Relaxed structures: P63/mmc Ti(0001) on Fm-3m MgS(100)

9 cells of Ti(0001) on 5 of MgS(100), with [1-100] along [001]; the film is strained by +2.1% and −1.8% in the plane and −0.2% along its normal. The learned potential PET-MAD placed the film on the substrate, for up to three pairs of terminations. DFT then relaxed up to 6 Å on each side of the interface, with the rest of the substrate held and the rest of the film rigid, and the same atoms of each slab alone.

The strained slab of P63/mmc Ti(0001) alone (Ti45), relaxed in r2SCAN+rVV10:
45
Lattice="3.6629 3.6629 0 -10.9889 7.3259 0 0 0 22.4" pbc="T T F"
Ti -0.7 2.572 6.706
Ti 2.148 3.383 6.699
Ti -5.584 3.791 6.704
Ti -2.735 4.606 6.698
Ti 0.112 5.42 6.704
Ti -7.621 5.826 6.699
Ti -4.77 6.641 6.707
Ti -9.656 7.862 6.705
Ti -6.804 8.675 6.704
Ti -1.869 1.399 8.852
Ti 0.981 2.217 8.855
Ti -3.901 3.44 8.853
Ti -1.058 4.252 8.854
Ti -5.942 5.471 8.853
Ti -3.089 6.283 8.854
Ti -7.973 7.504 8.852
Ti -5.123 8.323 8.855
Ti -7.163 10.355 8.854
Ti -0.718 2.55 11.203
Ti 2.131 3.364 11.203
Ti -5.602 3.771 11.203
Ti -2.753 4.585 11.203
Ti 0.096 5.399 11.203
Ti -7.637 5.806 11.203
Ti -4.788 6.62 11.203
Ti -9.672 7.841 11.203
Ti -6.823 8.655 11.203
Ti -1.873 1.399 13.556
Ti 0.976 2.213 13.556
Ti -3.908 3.434 13.556
Ti -1.059 4.248 13.556
Ti -5.942 5.469 13.556
Ti -3.094 6.283 13.556
Ti -7.977 7.504 13.556
Ti -5.128 8.318 13.556
Ti -7.164 10.353 13.556
Ti -0.7 2.571 15.723
Ti 2.149 3.385 15.723
Ti -5.584 3.792 15.723
Ti -2.735 4.606 15.723
Ti 0.114 5.42 15.723
Ti -7.619 5.827 15.723
Ti -4.77 6.641 15.723
Ti -9.654 7.862 15.723
Ti -6.805 8.676 15.723
